Relaxed structures from a DFT study of gaseous TaCl5; name: tantalum pentachloride

They can include metastable forms and fragments. An ion may have rearranged or come apart. Learned potentials proposed many of the starting structures.

The cation of TaCl5 (5 Cl and 1 Ta atoms, charge +1, doublet), relaxed in ωB97X-D3(BJ):
6
pbc="F F F"
Ta 0.046 -0.222 0.003
Cl -1.575 -1.346 -0.98
Cl 1.852 -1.054 -0.997
Cl 0.712 1.931 -0.762
Cl -1.35 1.651 0.672
Cl 0.315 -0.959 2.064

The anion of TaCl5 (5 Cl and 1 Ta atoms, charge -1, doublet), relaxed in ωB97X-D3(BJ):
6
pbc="F F F"
Ta -0.037 0.004 0.014
Cl 1.428 0.771 1.656
Cl -0.176 2.223 -0.902
Cl 0.099 -2.215 0.931
Cl -2.35 -0.054 0.225
Cl 1.036 -0.728 -1.924
